Relaxed structures from a DFT study of interstitial F in amorphous In2O3

They can include metastable forms and reference structures, such as a clean host or a free molecule. Learned potentials proposed many of the starting structures, and made any amorphous part.

A periodic cell (FIn72O108, charge -1), relaxed in r2SCAN:
181
Lattice="13.4333 0 0 0 13.4333 0 0 0 13.4333" pbc="T T T"
O 11.947 0.369 0.143
O 6.835 3.082 0.238
In 9.924 6.748 0.18
In 2.02 10.796 0.214
In 7.554 1.157 0.378
O 1.061 3.984 0.373
O 5.548 7.372 0.398
In 9.839 10.176 0.363
O 3.947 4.693 0.73
In 12.551 4.789 0.825
In 12.586 11.845 0.873
O 3.051 12.424 0.949
O 11.193 8.389 1.036
O 0.505 9.607 1.121
In 7.984 4.427 1.33
O 5.993 13.395 1.32
In 2.727 2.906 1.39
In 7.259 8.333 1.42
O 1.107 1.427 1.455
O 3.415 9.631 1.534
O 6.04 10.127 1.46
In 10.569 1.145 1.655
O 12.023 2.87 1.699
O 8.433 6.561 1.759
In 7.461 11.78 1.79
O 0.112 6.52 1.916
O 10.906 5.451 1.959
O 10.873 11.325 1.965
In 4.881 6.212 2.089
In 1.912 8.269 2.075
O 8.564 9.892 2.094
O 8.648 0.271 2.171
O 9.185 3.026 2.383
O 0.413 12.105 2.514
O 6.383 4.889 2.61
In 2.114 13.258 2.63
O 3.565 1.468 2.753
O 2.985 6.631 2.814
In 11.607 7.247 2.752
In 4.665 10.465 3.06
In 13.409 2.179 3.2
O 1.809 3.585 3.173
O 11.838 0.679 3.304
O 6.306 7.616 3.323
In 5.282 0.396 3.357
O 6.459 2.109 3.352
In 10.73 3.92 3.548
In 1.204 5.566 3.474
In 10.134 10.08 3.489
O 6.303 11.881 3.59
O 3.607 12.192 3.826
In 8.366 1.584 3.948
O 10.004 7.965 3.943
In 8.17 6.747 4.019
O 1.407 8.867 4.027
In 12.612 12.38 4.201
O 12.731 3.908 4.287
In 6.106 3.922 4.433
O 1.252 1.038 4.487
O 12.544 7.032 4.543
O 11.931 10.465 4.49
In 3.027 2.424 4.604
O 9.585 5.256 4.765
O 4.686 9.385 4.831
O 10.063 2.366 4.885
O 4.159 4.197 4.946
O 9.014 10.795 5.019
In 13.032 8.954 5.211
O 4.562 1.029 5.394
O 1.443 5.663 5.447
O 7.841 0.239 5.46
O 6.843 5.685 5.472
In 7.228 11.718 5.45
F 0.93 11.976 5.489
In 5.854 7.756 5.618
In 2.764 8.823 5.56
In 10.818 6.692 5.808
O 7.266 2.885 5.869
O 7.992 8.014 5.926
In 3.568 12.294 5.949
O 12.16 13.171 6.19
In 0.217 4.131 6.292
O 2.18 3.045 6.448
In 10.92 1.515 6.513
In 3.189 5.212 6.505
O 3.831 7.254 6.497
In 0.638 0.601 6.557
In 8.442 4.349 6.627
In 6.365 1.092 6.674
O 11.236 8.557 6.687
In 9.27 9.59 6.701
O 5.519 12.206 6.713
O 0.852 8.591 6.786
O 2.86 10.503 6.795
O 12.255 5.562 6.931
O 12.833 2.344 7.084
O 2.534 0.111 7.241
O 9.543 5.963 7.436
O 7.714 10.958 7.365
In 3.24 1.915 7.838
O 9.925 3.113 7.772
O 6.007 8.075 7.828
O 1.467 5.275 7.928
In 0.329 6.96 7.976
O 10.317 0.267 8.112
O 5.246 2.181 8.14
In 7.793 7.042 8.124
O 10.39 10.912 8.105
In 1.504 10.082 8.316
In 11.978 12.267 8.311
In 5.939 10.786 8.402
O 7.556 0.677 8.502
In 11.04 4.831 8.496
O 4.056 5.181 8.52
O 7.346 4.886 8.577
O 9.077 8.576 8.639
O 0.17 0.259 8.733
In 4.124 7.766 8.706
In 8.827 12.135 8.79
In 11.194 8.844 8.863
O 12.889 10.285 8.888
O 1.984 8.113 9.088
O 4.345 9.847 9.239
In 9.323 1.68 9.343
In 5.582 4.052 9.309
O 12.169 6.96 9.311
O 2.093 2.639 9.401
O 12.824 4.121 9.486
In 13.032 2.103 9.571
In 2.268 4.793 9.745
O 5.506 12.409 9.765
O 1.891 11.351 9.874
In 6.152 0.943 10.036
O 7.693 10.726 10.036
O 7.689 7.024 10.413
O 10.344 4.973 10.487
O 12.143 12.452 10.497
O 11.107 1.745 10.606
In 3.823 11.374 10.648
O 5.008 2.529 10.71
O 8.348 2.91 10.717
In 8.218 5.019 10.73
O 3.944 7.111 10.75
O 8.955 13.155 10.658
In 8.507 8.942 10.832
O 10.627 9.264 10.846
In 0.891 12.891 10.803
In 12.451 5.558 10.991
O 1.133 5.979 11.108
In 2.058 8.1 11.233
In 12.38 10.464 11.162
In 2.839 2.005 11.284
O 6.1 5.004 11.322
O 0.678 1.507 11.444
O 3.081 13.352 11.368
O 3.151 4.142 11.553
In 5.842 7.085 11.628
O 0.104 8.819 11.567
In 7.087 11.885 11.64
O 6.349 9.069 11.797
In 10.678 13.303 11.849
In 10.155 3.188 11.97
O 6.445 0.465 12.096
O 3.07 9.8 12.088
O 5.115 11.507 12.399
O 12.133 3.676 12.474
In 5.137 3.616 12.632
O 0.484 11.726 12.576
O 11.187 11.288 12.718
O 11.958 6.378 12.844
O 9.04 4.927 12.9
In 2.285 5.444 12.949
O 8.784 8.444 13.009
O 9.563 1.482 13.16
O 3.798 1.979 13.227
In 4.875 9.549 13.233
In 4.489 13.371 13.207
In 13.264 2.019 13.31
O 8.32 11.693 13.304
O 1.872 7.417 13.37
In 13.103 8.06 13.429

A periodic cell (FIn72O108, charge -1), relaxed in HSE06:
181
Lattice="13.4333 0 0 0 13.4333 0 0 0 13.4333" pbc="T T T"
In 13.127 8.038 0.014
O 11.937 0.378 0.132
O 6.842 3.084 0.233
In 9.94 6.748 0.194
In 2.022 10.785 0.213
In 7.557 1.162 0.362
O 1.064 3.975 0.371
O 5.573 7.378 0.389
In 9.848 10.181 0.382
O 3.943 4.679 0.703
In 12.554 4.778 0.83
In 12.575 11.877 0.87
O 3.042 12.419 0.941
O 11.225 8.351 1.05
O 0.556 9.566 1.129
In 7.992 4.427 1.324
O 5.997 13.405 1.315
O 1.109 1.42 1.448
In 2.728 2.882 1.376
In 7.277 8.335 1.429
O 3.436 9.637 1.54
O 6.044 10.122 1.473
In 10.566 1.178 1.64
O 12.041 2.854 1.679
O 8.439 6.55 1.75
In 7.449 11.782 1.788
O 0.129 6.483 1.945
O 10.926 5.433 1.977
In 4.915 6.206 2.047
O 10.901 11.271 1.966
In 1.948 8.276 2.084
O 8.565 9.906 2.098
O 8.652 0.286 2.157
O 9.193 3.042 2.39
O 0.402 12.117 2.505
O 6.37 4.862 2.586
In 2.114 13.246 2.624
O 3.56 1.453 2.753
O 3.033 6.636 2.773
In 11.617 7.219 2.769
In 4.679 10.455 3.077
In 13.399 2.16 3.189
O 1.821 3.566 3.153
O 11.83 0.66 3.272
O 6.335 7.604 3.302
In 5.282 0.404 3.357
O 6.462 2.107 3.382
In 1.31 5.55 3.427
In 10.128 10.072 3.505
In 10.714 3.923 3.58
O 6.305 11.892 3.591
O 3.605 12.177 3.828
In 8.368 1.574 3.928
O 9.997 7.967 3.92
In 8.181 6.768 4.029
O 1.422 8.824 4.043
In 12.601 12.379 4.195
O 12.697 3.843 4.296
In 6.097 3.934 4.427
O 1.246 1.045 4.474
O 11.931 10.467 4.495
In 3.02 2.415 4.602
O 12.503 7.06 4.576
O 9.588 5.272 4.786
O 4.681 9.336 4.819
O 10.044 2.343 4.886
O 4.155 4.181 4.959
O 8.995 10.785 5.025
In 13.037 8.96 5.203
O 4.564 1.03 5.382
O 1.439 5.625 5.402
O 6.838 5.697 5.443
O 7.812 0.267 5.457
In 7.237 11.748 5.451
F 0.912 11.983 5.466
In 5.854 7.727 5.632
In 2.764 8.829 5.579
In 10.807 6.704 5.837
O 7.232 2.928 5.897
O 7.982 8.022 5.933
In 3.552 12.306 5.944
O 12.157 13.187 6.181
In 0.192 4.141 6.258
O 2.165 3.046 6.438
In 0.619 0.623 6.546
In 10.921 1.526 6.515
In 3.167 5.206 6.502
O 3.797 7.251 6.517
In 8.425 4.364 6.645
In 6.358 1.131 6.67
O 11.192 8.569 6.699
In 9.239 9.599 6.717
O 5.503 12.199 6.684
O 0.825 8.598 6.797
O 2.829 10.517 6.791
O 12.239 5.559 6.945
O 12.825 2.357 7.064
O 2.516 0.143 7.201
O 7.709 10.999 7.378
O 9.53 5.958 7.455
In 3.224 1.934 7.826
O 9.915 3.115 7.772
O 5.992 7.968 7.818
O 1.449 5.297 7.912
In 0.325 6.974 7.99
O 10.316 0.279 8.109
O 10.386 10.932 8.107
O 5.224 2.149 8.155
In 7.799 7.04 8.158
In 1.478 10.099 8.317
In 11.971 12.283 8.321
In 5.931 10.888 8.395
O 7.55 0.69 8.517
In 11.035 4.807 8.496
O 4.011 5.062 8.502
O 7.335 4.884 8.6
O 9.056 8.594 8.649
O 0.148 0.269 8.728
In 4.118 7.825 8.704
In 8.839 12.142 8.81
In 11.181 8.862 8.853
O 12.879 10.303 8.89
O 1.988 8.155 9.099
O 4.393 9.88 9.222
In 9.326 1.679 9.348
In 5.576 4.048 9.312
O 12.182 6.995 9.317
O 2.084 2.611 9.406
O 12.813 4.109 9.5
In 13.035 2.095 9.593
In 2.237 4.755 9.719
O 5.469 12.438 9.764
O 1.904 11.369 9.864
In 6.141 0.942 10.034
O 7.696 10.755 10.061
O 7.707 7.027 10.435
O 10.353 4.989 10.479
O 12.162 12.441 10.51
O 11.113 1.744 10.604
O 5.028 2.533 10.716
O 8.392 2.93 10.718
In 8.224 5.022 10.744
O 3.966 7.142 10.718
In 3.821 11.369 10.653
O 8.987 13.167 10.657
In 8.505 8.955 10.843
O 10.619 9.285 10.823
In 0.892 12.878 10.82
In 12.448 5.573 10.979
O 1.136 5.969 11.077
In 2.06 8.091 11.239
In 12.366 10.452 11.173
In 2.846 1.993 11.282
O 6.1 5.012 11.327
O 3.08 13.349 11.382
O 0.683 1.49 11.453
O 3.135 4.123 11.529
In 5.846 7.091 11.619
O 0.117 8.837 11.603
In 7.095 11.89 11.663
O 6.365 9.062 11.816
In 10.698 13.312 11.839
In 10.17 3.193 11.966
O 6.459 0.456 12.087
O 3.083 9.793 12.097
O 5.12 11.509 12.393
O 12.135 3.669 12.48
In 5.141 3.613 12.629
O 0.485 11.72 12.597
O 11.182 11.292 12.722
O 11.979 6.365 12.847
O 9.059 4.934 12.903
In 2.277 5.413 12.923
O 8.823 8.455 13.019
O 9.563 1.499 13.161
O 3.808 1.972 13.218
In 4.893 9.559 13.239
In 4.486 13.362 13.212
In 13.266 2.02 13.312
O 8.313 11.682 13.32
O 1.877 7.378 13.353
